Relaxed structures: Fm-3m InTe(111) on P63mc MoN(11-20)

7 cells of InTe(111) on 2 of MoN(11-20), with [12-3] along [0001]; the film is strained by −1.1% and −2.8% in the plane and +2.3% along its normal. The learned potential PET-MAD placed the film on the substrate, for up to three pairs of terminations. DFT then relaxed up to 6 Å on each side of the interface, with the rest of the substrate held and the rest of the film rigid, and the same atoms of each slab alone.

The interface (28 In, 80 Mo, 80 N and 28 Te atoms), relaxed in r2SCAN+rVV10:
216
Lattice="-11.2741 0 0 -5.6371 -9.9304 0 0 0 40.96" pbc="T T F"
N -12.723 -8.421 6.694
N -7.086 -8.421 6.694
N -9.852 -6.492 6.69
N -4.215 -6.492 6.69
N -12.67 -3.445 6.69
N -7.033 -3.445 6.69
N -9.9 -1.516 6.691
N -4.263 -1.516 6.691
Mo -14.096 -9.929 6.916
Mo -8.459 -9.929 6.916
Mo -14.098 -5.022 6.899
Mo -8.461 -5.022 6.899
Mo -11.279 -4.913 6.899
Mo -5.643 -4.913 6.899
Mo -5.642 -0.01 6.917
Mo -0.005 -0.01 6.917
Mo -11.262 -7.459 7.785
Mo -5.625 -7.459 7.785
Mo -8.445 -2.481 7.786
Mo -2.808 -2.481 7.786
N -15.509 -9.067 8.122
N -9.872 -9.067 8.122
N -12.631 -5.828 8.108
N -6.993 -5.828 8.108
N -9.813 -4.112 8.111
N -4.176 -4.112 8.111
N -7.054 -0.872 8.122
N -1.417 -0.872 8.122
Mo -14.09 -7.423 8.156
Mo -8.453 -7.423 8.156
Mo -11.272 -2.51 8.156
Mo -5.635 -2.51 8.156
N -12.616 -8.264 9.508
N -6.979 -8.264 9.508
N -9.994 -6.638 9.504
N -4.357 -6.638 9.504
N -12.811 -3.299 9.506
N -7.174 -3.299 9.506
N -9.799 -1.673 9.505
N -4.162 -1.673 9.505
Mo -14.08 -9.904 9.569
Mo -8.443 -9.904 9.569
Mo -14.101 -5.071 9.56
Mo -8.464 -5.071 9.56
Mo -11.282 -4.865 9.557
Mo -5.645 -4.865 9.557
Mo -11.26 -0.031 9.565
Mo -5.623 -0.031 9.565
Mo -14.093 -7.408 10.819
Mo -8.456 -7.408 10.819
Mo -11.275 -2.525 10.818
Mo -5.639 -2.525 10.818
N -15.463 -9.115 10.976
N -9.826 -9.115 10.976
N -12.655 -5.793 10.963
N -7.018 -5.793 10.963
N -9.838 -4.14 10.962
N -4.201 -4.14 10.962
N -7.004 -0.819 10.977
N -1.367 -0.819 10.977
Mo -11.275 -7.508 11.063
Mo -5.638 -7.508 11.063
Mo -8.456 -2.421 11.063
Mo -2.819 -2.421 11.063
Mo -11.264 -9.797 12.404
Mo -5.627 -9.797 12.404
N -12.814 -8.275 12.404
N -7.177 -8.275 12.404
N -9.818 -6.619 12.404
N -4.181 -6.619 12.404
Mo -11.299 -4.965 12.404
Mo -8.481 -4.965 12.404
Mo -5.662 -4.965 12.404
Mo -2.844 -4.965 12.404
N -12.637 -3.312 12.404
N -7 -3.312 12.404
N -9.996 -1.655 12.404
N -4.359 -1.655 12.404
Mo -8.446 -0.134 12.404
Mo -2.809 -0.134 12.404
Mo -11.264 -7.515 13.721
Mo -5.627 -7.515 13.721
Mo -8.446 -2.416 13.721
Mo -2.809 -2.416 13.721
N -15.455 -9.104 13.838
N -9.818 -9.104 13.838
N -12.637 -5.792 13.836
N -7 -5.792 13.836
N -9.818 -4.138 13.836
N -4.181 -4.138 13.836
N -7 -0.827 13.838
N -1.362 -0.827 13.838
Mo -14.083 -7.381 13.953
Mo -8.446 -7.381 13.953
Mo -11.264 -2.549 13.953
Mo -5.627 -2.549 13.953
Mo -11.3 -9.896 15.214
N -12.652 -8.278 15.237
Mo -8.446 -5.113 15.239
N -4.207 -1.655 15.244
N -9.837 -1.647 15.236
Mo -8.475 -0.023 15.247
Mo -5.667 -9.898 15.271
N -7.03 -8.274 15.25
N -10.006 -6.631 15.269
N -4.36 -6.622 15.259
Mo -14.081 -5.101 15.281
Mo -11.258 -4.833 15.304
Mo -5.625 -4.825 15.301
N -12.82 -3.306 15.269
N -7.179 -3.308 15.26
Mo -2.846 -0.046 15.291
Mo -14.071 -7.391 16.591
Mo -8.434 -7.383 16.616
Mo -11.245 -2.526 16.624
Mo -5.618 -2.533 16.603
N -15.435 -9.107 16.662
N -9.832 -9.129 16.692
N -12.627 -5.824 16.695
N -6.993 -5.806 16.681
N -9.751 -4.113 16.678
N -4.153 -4.099 16.698
N -6.974 -0.788 16.683
N -1.347 -0.818 16.708
Mo -11.263 -7.579 16.78
Mo -5.609 -7.555 16.758
Mo -2.797 -2.352 16.75
Mo -8.43 -2.339 16.75
Mo -5.571 -9.808 18.114
N -12.782 -8.279 18.148
N -7.121 -8.318 18.125
N -9.94 -6.587 18.105
N -4.246 -6.569 18.053
Mo -11.258 -4.89 18.059
Mo -5.632 -4.892 18.119
N -12.705 -3.319 18.071
N -7.108 -3.318 18.101
N -9.96 -1.606 18.088
N -4.327 -1.629 18.14
Mo -11.243 -9.821 18.227
Mo -14.082 -5.014 18.179
Mo -8.453 -5.043 18.209
Mo -8.404 -0.097 18.178
Mo -2.776 -0.121 18.192
N -15.371 -8.96 19.349
N -9.788 -9.008 19.425
Mo -11.222 -7.58 19.391
Mo -5.601 -7.471 19.368
Mo -14.057 -7.288 19.437
Mo -8.403 -7.292 19.359
N -6.98 -5.891 19.425
N -9.778 -4.063 19.378
Mo -5.582 -2.661 19.438
Mo -8.435 -2.356 19.381
Mo -2.761 -2.429 19.362
N -6.948 -0.916 19.401
N -12.589 -5.83 19.515
N -4.163 -4.067 19.461
Mo -11.2 -2.674 19.45
N -1.318 -0.918 19.472
In -6.322 -9.402 21.276
In -12.502 -4.385 21.333
In -4.57 -6.005 21.672
In -13.097 -8.483 21.839
In -7.154 -3.145 21.782
Te -10.003 -1.764 21.791
In -4.188 -1.504 21.796
In -9.096 -7.056 22.022
Te -11.538 -6.414 23.384
Te -3.332 -3.874 23.432
Te -8.23 -9.546 23.468
Te -7.222 -5.347 23.506
Te -6.548 -0.862 23.51
Te -15.421 -8.098 23.727
In -12.046 -2.138 24.888
In -9.769 -4.53 25.305
In -9.121 -0.624 25.384
In -10.606 -8.929 25.52
In -13.87 -6.167 25.528
In -5.69 -3.266 25.52
In -6.574 -7.639 25.552
Te -5.794 -9.889 27.355
Te -13.042 -8.471 27.355
Te -9.016 -7.052 27.355
Te -4.989 -5.634 27.355
Te -12.237 -4.215 27.355
Te -8.21 -2.796 27.355
Te -4.184 -1.378 27.355
In -8.21 -9.417 29.185
In -15.458 -7.998 29.185
In -11.432 -6.579 29.185
In -7.405 -5.161 29.185
In -3.379 -3.742 29.185
In -10.626 -2.323 29.185
In -6.6 -0.905 29.185
Te -10.638 -8.939 30.883
Te -6.612 -7.521 30.883
Te -13.859 -6.102 30.883
Te -9.833 -4.683 30.883
Te -5.806 -3.265 30.883
Te -1.78 -1.846 30.883
Te -9.028 -0.427 30.883
In -5.768 -9.892 32.989
In -13.016 -8.473 32.989
In -8.99 -7.054 32.989
In -4.963 -5.636 32.989
In -12.211 -4.217 32.989
In -8.184 -2.799 32.989
In -4.158 -1.38 32.989
Te -8.196 -9.414 34.414
Te -15.443 -7.995 34.414
Te -11.417 -6.577 34.414
Te -7.391 -5.158 34.414
Te -3.364 -3.74 34.414
Te -10.612 -2.321 34.414
Te -6.585 -0.902 34.414

The strained slab of Fm-3m InTe(111) alone (28 In and 28 Te atoms), relaxed in r2SCAN+rVV10:
56
Lattice="-11.2741 0 0 -5.6371 -9.9304 0 0 0 25.92" pbc="T T F"
In -5.825 -9.852 6.634
In -13.073 -8.433 6.634
In -9.046 -7.015 6.634
In -5.021 -5.597 6.634
In -12.266 -4.176 6.634
In -8.241 -2.758 6.634
In -4.216 -1.339 6.634
Te -8.255 -9.394 8.547
Te -15.502 -7.975 8.547
Te -11.476 -6.556 8.546
Te -7.45 -5.138 8.546
Te -3.423 -3.719 8.545
Te -10.67 -2.3 8.547
Te -6.645 -0.881 8.547
In -10.684 -8.909 10.392
In -6.658 -7.491 10.392
In -13.905 -6.072 10.392
In -9.879 -4.654 10.392
In -5.852 -3.235 10.392
In -1.826 -1.817 10.392
In -9.074 -0.398 10.393
Te -5.866 -9.842 12.27
Te -13.114 -8.423 12.27
Te -9.088 -7.004 12.27
Te -5.061 -5.586 12.27
Te -12.309 -4.167 12.27
Te -8.282 -2.748 12.27
Te -4.256 -1.33 12.27
In -8.282 -9.369 14.1
In -15.53 -7.95 14.1
In -11.503 -6.532 14.1
In -7.477 -5.113 14.1
In -3.451 -3.694 14.1
In -10.698 -2.276 14.1
In -6.672 -0.857 14.1
Te -10.71 -8.891 15.798
Te -6.684 -7.473 15.798
Te -13.931 -6.054 15.798
Te -9.905 -4.636 15.798
Te -5.878 -3.217 15.798
Te -1.852 -1.798 15.798
Te -9.1 -0.38 15.798
In -5.84 -9.844 17.904
In -13.088 -8.425 17.904
In -9.062 -7.007 17.904
In -5.035 -5.588 17.904
In -12.283 -4.17 17.904
In -8.256 -2.751 17.904
In -4.23 -1.332 17.904
Te -8.268 -9.366 19.329
Te -15.515 -7.948 19.329
Te -11.489 -6.529 19.329
Te -7.462 -5.11 19.329
Te -3.436 -3.692 19.329
Te -10.684 -2.273 19.329
Te -6.657 -0.854 19.329

The interface (28 In, 80 Mo, 80 N and 28 Te atoms), relaxed in r2SCAN+rVV10:
216
Lattice="-11.2741 0 0 -5.6371 -9.9304 0 0 0 40.96" pbc="T T F"
N -12.723 -8.421 6.506
N -7.086 -8.421 6.506
N -9.852 -6.492 6.502
N -4.215 -6.492 6.502
N -12.67 -3.445 6.502
N -7.033 -3.445 6.502
N -9.9 -1.516 6.503
N -4.263 -1.516 6.503
Mo -14.096 -9.929 6.729
Mo -8.459 -9.929 6.729
Mo -14.098 -5.022 6.711
Mo -8.461 -5.022 6.711
Mo -11.279 -4.913 6.711
Mo -5.643 -4.913 6.711
Mo -5.642 -0.01 6.729
Mo -0.005 -0.01 6.729
Mo -11.262 -7.459 7.597
Mo -5.625 -7.459 7.597
Mo -8.445 -2.481 7.599
Mo -2.808 -2.481 7.599
N -15.509 -9.067 7.934
N -9.872 -9.067 7.934
N -12.631 -5.828 7.921
N -6.993 -5.828 7.921
N -9.813 -4.112 7.923
N -4.176 -4.112 7.923
N -7.054 -0.872 7.935
N -1.417 -0.872 7.935
Mo -14.09 -7.423 7.969
Mo -8.453 -7.423 7.969
Mo -11.272 -2.51 7.969
Mo -5.635 -2.51 7.969
N -12.616 -8.264 9.32
N -6.979 -8.264 9.32
N -9.994 -6.638 9.316
N -4.357 -6.638 9.316
N -12.811 -3.299 9.318
N -7.174 -3.299 9.318
N -9.799 -1.673 9.317
N -4.162 -1.673 9.317
Mo -14.08 -9.904 9.382
Mo -8.443 -9.904 9.382
Mo -14.101 -5.071 9.372
Mo -8.464 -5.071 9.372
Mo -11.282 -4.865 9.369
Mo -5.645 -4.865 9.369
Mo -11.26 -0.031 9.378
Mo -5.623 -0.031 9.378
Mo -14.093 -7.408 10.631
Mo -8.456 -7.408 10.631
Mo -11.275 -2.525 10.63
Mo -5.639 -2.525 10.63
N -15.463 -9.115 10.789
N -9.826 -9.115 10.789
N -12.655 -5.793 10.775
N -7.018 -5.793 10.775
N -9.838 -4.14 10.775
N -4.201 -4.14 10.775
N -7.004 -0.819 10.789
N -1.367 -0.819 10.789
Mo -11.275 -7.508 10.876
Mo -5.638 -7.508 10.876
Mo -8.456 -2.421 10.876
Mo -2.819 -2.421 10.876
Mo -11.264 -9.797 12.216
Mo -5.627 -9.797 12.216
N -12.814 -8.275 12.216
N -7.177 -8.275 12.216
N -9.818 -6.619 12.216
N -4.181 -6.619 12.216
Mo -11.299 -4.965 12.216
Mo -8.481 -4.965 12.216
Mo -5.662 -4.965 12.216
Mo -2.844 -4.965 12.216
N -12.637 -3.312 12.216
N -7 -3.312 12.216
N -9.996 -1.655 12.216
N -4.359 -1.655 12.216
Mo -8.446 -0.134 12.216
Mo -2.809 -0.134 12.216
Mo -11.264 -7.515 13.534
Mo -5.627 -7.515 13.534
Mo -8.446 -2.416 13.534
Mo -2.809 -2.416 13.534
N -12.637 -5.792 13.648
N -7 -5.792 13.648
N -9.818 -4.138 13.648
N -4.181 -4.138 13.648
N -15.455 -9.104 13.651
N -9.818 -9.104 13.651
N -7 -0.827 13.651
N -1.362 -0.827 13.651
Mo -14.083 -7.381 13.765
Mo -8.446 -7.381 13.765
Mo -11.264 -2.549 13.765
Mo -5.627 -2.549 13.765
Mo -8.483 -0.048 15.032
Mo -2.842 -0.048 15.038
Mo -11.3 -9.892 15.067
Mo -5.666 -9.889 15.079
N -12.663 -8.283 15.055
N -7.033 -8.278 15.055
N -9.996 -6.623 15.08
N -4.359 -6.622 15.072
Mo -14.079 -5.099 15.099
Mo -8.44 -5.107 15.077
Mo -11.26 -4.816 15.077
Mo -5.625 -4.816 15.09
N -12.814 -3.302 15.083
N -7.177 -3.302 15.083
N -9.847 -1.66 15.058
N -4.205 -1.659 15.056
Mo -14.073 -7.378 16.44
Mo -5.618 -2.539 16.45
N -15.434 -9.124 16.483
N -9.791 -9.121 16.483
Mo -8.436 -7.365 16.464
N -12.595 -5.825 16.473
N -6.97 -5.815 16.475
N -9.784 -4.123 16.484
N -4.169 -4.1 16.492
Mo -11.252 -2.546 16.452
N -7.004 -0.811 16.485
N -1.349 -0.821 16.486
Mo -11.247 -7.58 16.577
Mo -5.615 -7.569 16.562
Mo -8.435 -2.366 16.591
Mo -2.798 -2.366 16.599
N -12.743 -8.324 17.928
N -7.126 -8.31 17.919
N -9.9 -6.601 17.918
N -4.269 -6.59 17.886
Mo -8.449 -5.051 17.934
Mo -14.083 -5.03 17.857
Mo -5.632 -4.868 17.945
N -12.744 -3.335 17.908
N -7.087 -3.329 17.904
N -9.961 -1.624 17.94
N -4.295 -1.634 17.941
Mo -11.218 -9.831 17.968
Mo -5.586 -9.804 17.982
Mo -11.276 -4.908 17.964
Mo -8.4 -0.122 18.007
Mo -2.772 -0.112 17.99
N -12.62 -5.881 19.137
N -15.396 -8.987 19.175
N -9.752 -8.993 19.185
Mo -11.236 -7.524 19.233
Mo -5.571 -7.527 19.203
Mo -14.042 -7.316 19.215
N -6.954 -5.872 19.177
N -9.793 -4.071 19.185
Mo -8.44 -2.411 19.246
N -6.96 -0.921 19.189
N -1.305 -0.929 19.189
Mo -8.379 -7.307 19.331
N -4.152 -4.076 19.262
Mo -11.25 -2.655 19.272
Mo -5.629 -2.552 19.299
Mo -2.782 -2.362 19.268
In -3.849 -5.453 21.101
Te -9.848 -6.256 21.337
Te -7.027 -3.741 21.333
Te -9.896 -1.436 21.38
Te -4.256 -1.04 21.38
Te -6.8 -8.393 21.524
Te -12.724 -3.716 21.472
Te -12.898 -8.22 21.551
In -5.848 -6.13 23.098
In -1.754 -1.249 23.226
In -9.921 -3.831 23.292
In -10.487 -8.216 23.417
In -14.682 -9.521 23.524
In -5.598 -2.478 23.499
Te -7.381 -4.542 25.188
Te -6.57 -0.268 25.173
Te -8.185 -8.733 25.349
Te -4.195 -7.272 25.303
Te -11.375 -5.926 25.268
Te -3.351 -3.074 25.287
Te -10.63 -1.624 25.324
In -5.736 -9.193 27.026
In -12.983 -7.774 27.026
In -8.957 -6.356 27.026
In -4.93 -4.937 27.026
In -12.178 -3.519 27.026
In -8.151 -2.1 27.026
In -4.125 -0.681 27.026
Te -14.594 -9.666 28.856
Te -10.567 -8.247 28.856
Te -6.541 -6.829 28.856
Te -13.788 -5.41 28.856
Te -9.762 -3.991 28.856
Te -5.736 -2.573 28.856
Te -1.709 -1.154 28.856
In -8.14 -8.728 30.716
In -15.388 -7.309 30.716
In -11.361 -5.891 30.716
In -7.335 -4.472 30.716
In -3.308 -3.053 30.716
In -10.556 -1.635 30.716
In -6.529 -0.216 30.716
Te -5.718 -9.204 32.538
Te -12.966 -7.785 32.538
Te -8.94 -6.367 32.538
Te -4.913 -4.948 32.538
Te -12.161 -3.529 32.538
Te -8.134 -2.111 32.538
Te -4.108 -0.692 32.538
In -14.56 -9.687 34.535
In -10.534 -8.268 34.535
In -6.507 -6.85 34.535
In -13.755 -5.431 34.535
In -9.728 -4.013 34.535
In -5.702 -2.594 34.535
In -1.675 -1.175 34.535

The strained slab of Fm-3m InTe(111) alone (28 In and 28 Te atoms), relaxed in r2SCAN+rVV10:
56
Lattice="-11.2741 0 0 -5.6371 -9.9304 0 0 0 25.92" pbc="T T F"
Te -5.708 -9.226 6.611
Te -12.956 -7.807 6.611
Te -8.929 -6.389 6.611
Te -4.903 -4.97 6.611
Te -12.15 -3.552 6.611
Te -8.124 -2.133 6.611
Te -4.097 -0.714 6.611
In -14.552 -9.707 8.046
In -10.526 -8.289 8.046
In -6.5 -6.87 8.046
In -13.747 -5.451 8.046
In -9.72 -4.033 8.045
In -5.694 -2.614 8.045
In -1.667 -1.195 8.046
Te -8.177 -8.715 10.136
Te -4.151 -7.296 10.135
Te -11.398 -5.877 10.135
Te -7.372 -4.459 10.135
Te -3.345 -3.04 10.135
Te -10.593 -1.621 10.135
Te -6.566 -0.203 10.135
In -5.739 -9.193 11.825
In -12.987 -7.774 11.825
In -8.961 -6.355 11.825
In -4.934 -4.937 11.825
In -12.182 -3.518 11.825
In -8.155 -2.099 11.825
In -4.129 -0.681 11.825
Te -14.598 -9.665 13.655
Te -10.571 -8.247 13.655
Te -6.545 -6.828 13.655
Te -13.792 -5.41 13.655
Te -9.766 -3.991 13.655
Te -5.739 -2.572 13.655
Te -1.713 -1.154 13.655
In -8.144 -8.727 15.515
In -15.392 -7.309 15.515
In -11.365 -5.89 15.515
In -7.339 -4.471 15.515
In -3.312 -3.053 15.515
In -10.56 -1.634 15.515
In -6.533 -0.215 15.515
Te -5.722 -9.203 17.337
Te -12.97 -7.785 17.337
Te -8.944 -6.366 17.337
Te -4.917 -4.947 17.337
Te -12.165 -3.529 17.337
Te -8.138 -2.11 17.337
Te -4.112 -0.691 17.337
In -14.564 -9.687 19.334
In -10.538 -8.268 19.334
In -6.511 -6.849 19.334
In -13.759 -5.431 19.334
In -9.732 -4.012 19.334
In -5.706 -2.593 19.334
In -1.679 -1.175 19.334

The interface (28 In, 80 Mo, 80 N and 28 Te atoms), relaxed in r2SCAN+rVV10:
216
Lattice="-11.2741 0 0 -5.6371 -9.9304 0 0 0 40.96" pbc="T T F"
N -15.461 -8.974 6.658
N -9.823 -8.974 6.658
N -12.641 -5.943 6.669
N -7.004 -5.943 6.669
N -9.821 -3.992 6.666
N -4.184 -3.992 6.666
N -7.008 -0.961 6.661
N -1.371 -0.961 6.661
Mo -11.246 -7.538 6.857
Mo -5.609 -7.538 6.857
Mo -14.059 -7.394 6.884
Mo -8.422 -7.394 6.884
Mo -11.242 -2.547 6.884
Mo -5.605 -2.547 6.884
Mo -8.424 -2.4 6.859
Mo -2.787 -2.4 6.859
Mo -11.28 -9.888 7.955
Mo -5.643 -9.888 7.955
Mo -14.087 -5.022 7.965
Mo -8.45 -5.022 7.965
Mo -11.267 -4.916 7.975
Mo -5.63 -4.916 7.975
Mo -8.462 -0.05 7.955
Mo -2.825 -0.05 7.955
N -12.726 -8.306 8.098
N -7.089 -8.306 8.098
N -9.934 -6.598 8.079
N -4.297 -6.598 8.079
N -12.751 -3.341 8.08
N -7.114 -3.341 8.08
N -9.909 -1.634 8.098
N -4.272 -1.634 8.098
N -15.43 -9.106 9.477
N -9.793 -9.106 9.477
Mo -14.098 -7.342 9.496
Mo -8.461 -7.342 9.496
N -12.633 -5.787 9.46
N -6.996 -5.787 9.46
N -9.812 -4.152 9.459
N -4.175 -4.152 9.459
Mo -11.28 -2.593 9.494
Mo -5.643 -2.593 9.494
N -6.975 -0.832 9.479
N -1.338 -0.832 9.479
Mo -11.276 -7.515 9.574
Mo -5.639 -7.515 9.574
Mo -8.46 -2.418 9.577
Mo -2.823 -2.418 9.577
Mo -11.269 -9.795 10.903
Mo -5.632 -9.795 10.903
N -12.809 -8.275 10.93
N -7.172 -8.275 10.93
N -9.859 -6.616 10.933
N -4.222 -6.616 10.933
Mo -14.084 -5.022 10.87
Mo -8.447 -5.022 10.87
Mo -11.267 -4.912 10.865
Mo -5.63 -4.912 10.865
N -12.674 -3.315 10.935
N -7.037 -3.315 10.935
N -9.992 -1.658 10.929
N -4.355 -1.658 10.929
Mo -8.45 -0.137 10.905
Mo -2.813 -0.137 10.905
Mo -11.264 -7.515 12.239
Mo -5.627 -7.515 12.239
Mo -8.446 -2.416 12.239
Mo -2.809 -2.416 12.239
N -15.455 -9.104 12.356
N -9.818 -9.104 12.356
N -12.637 -5.792 12.353
N -7 -5.792 12.353
N -9.818 -4.138 12.353
N -4.181 -4.138 12.353
N -7 -0.827 12.356
N -1.362 -0.827 12.356
Mo -14.083 -7.381 12.47
Mo -8.446 -7.381 12.47
Mo -11.264 -2.549 12.47
Mo -5.627 -2.549 12.47
N -12.637 -8.277 13.788
N -7 -8.277 13.788
N -9.996 -6.62 13.788
N -4.359 -6.62 13.788
Mo -14.083 -5.099 13.788
Mo -8.446 -5.099 13.788
Mo -11.264 -4.832 13.788
Mo -5.627 -4.832 13.788
N -12.814 -3.31 13.788
N -7.177 -3.31 13.788
N -9.818 -1.654 13.788
N -4.181 -1.654 13.788
Mo -8.481 0 13.788
Mo -5.662 0 13.788
Mo -2.844 0 13.788
Mo -0.025 0 13.788
Mo -14.083 -7.357 15.12
Mo -8.444 -7.343 15.148
Mo -11.265 -2.571 15.123
Mo -5.623 -2.571 15.128
N -15.461 -9.113 15.217
N -9.817 -9.103 15.212
N -12.622 -5.788 15.202
N -6.976 -5.783 15.197
N -9.803 -4.151 15.2
N -4.153 -4.147 15.201
N -6.997 -0.832 15.203
N -1.354 -0.813 15.219
Mo -2.809 -2.39 15.347
Mo -11.267 -7.523 15.353
Mo -5.633 -7.541 15.359
Mo -8.449 -2.42 15.355
N -12.823 -8.274 16.646
Mo -14.109 -5.011 16.645
Mo -8.469 -5.01 16.624
Mo -11.297 -4.917 16.639
Mo -5.648 -4.915 16.633
N -12.658 -3.303 16.65
N -4.357 -1.652 16.647
Mo -8.465 -0.129 16.626
Mo -2.833 -0.114 16.65
Mo -11.29 -9.808 16.651
Mo -5.643 -9.815 16.677
N -7.179 -8.273 16.684
N -9.839 -6.613 16.673
N -4.194 -6.621 16.65
N -7.014 -3.313 16.658
N -10 -1.661 16.664
Mo -11.29 -7.495 17.991
Mo -5.633 -7.509 18.034
N -6.981 -5.822 18.045
N -4.17 -4.097 18.04
Mo -8.459 -2.443 18.026
Mo -2.823 -2.404 18.033
N -6.993 -0.869 18.039
N -15.42 -9.088 18.097
N -9.824 -9.053 18.054
N -12.643 -5.806 18.077
N -9.822 -4.12 18.056
N -1.35 -0.845 18.095
Mo -5.624 -2.57 18.228
Mo -14.074 -7.383 18.288
Mo -8.45 -7.358 18.259
Mo -11.265 -2.554 18.279
Mo -5.679 -9.851 19.329
Mo -11.336 -9.825 19.336
Mo -8.455 -5.043 19.343
Mo -8.501 -0.172 19.322
Mo -2.882 -0.054 19.328
N -12.759 -8.387 19.375
N -4.303 -6.546 19.378
Mo -14.134 -5.059 19.362
Mo -11.295 -4.853 19.377
Mo -5.642 -4.887 19.363
N -12.765 -3.399 19.374
N -7.117 -3.383 19.437
N -9.906 -1.593 19.432
N -4.269 -1.528 19.368
N -7.035 -8.33 19.511
N -9.963 -6.539 19.466
In -6.859 -6.745 21.287
In -10.245 -8.111 21.367
In -6.212 -1.768 21.412
In -9.776 -3.876 21.724
In -12.76 -5.569 21.76
Te -4.426 -4.245 21.762
In -1.829 -1.087 21.781
In -14.781 -9.459 21.946
Te -5.971 -8.849 23.291
Te -9.038 -6.264 23.39
Te -12.974 -7.758 23.484
Te -12.218 -3.314 23.511
Te -8.289 -2.024 23.467
Te -4.207 -0.547 23.564
In -6.389 -4.573 24.824
In -4.194 -6.983 25.259
In -3.519 -2.949 25.307
In -8.296 -8.569 25.441
In -11.381 -5.709 25.479
In -10.661 -1.409 25.464
In -6.606 -0.131 25.474
Te -14.726 -9.472 27.285
Te -10.7 -8.053 27.285
Te -6.673 -6.635 27.285
Te -13.921 -5.216 27.285
Te -9.894 -3.798 27.285
Te -5.868 -2.379 27.285
Te -1.841 -0.96 27.285
In -5.868 -8.999 29.115
In -13.116 -7.581 29.115
In -9.089 -6.162 29.115
In -5.063 -4.743 29.115
In -12.31 -3.325 29.115
In -8.284 -1.906 29.115
In -4.257 -0.487 29.115
Te -8.296 -8.522 30.812
Te -4.269 -7.103 30.812
Te -11.517 -5.685 30.812
Te -7.49 -4.266 30.812
Te -3.464 -2.847 30.812
Te -10.711 -1.429 30.812
Te -6.685 -0.01 30.812
In -14.7 -9.474 32.919
In -10.674 -8.056 32.919
In -6.647 -6.637 32.919
In -13.895 -5.218 32.919
In -9.868 -3.8 32.919
In -5.842 -2.381 32.919
In -1.815 -0.963 32.919
Te -5.853 -8.997 34.344
Te -13.101 -7.578 34.344
Te -9.074 -6.159 34.344
Te -5.048 -4.741 34.344
Te -12.296 -3.322 34.344
Te -8.269 -1.903 34.344
Te -4.243 -0.485 34.344
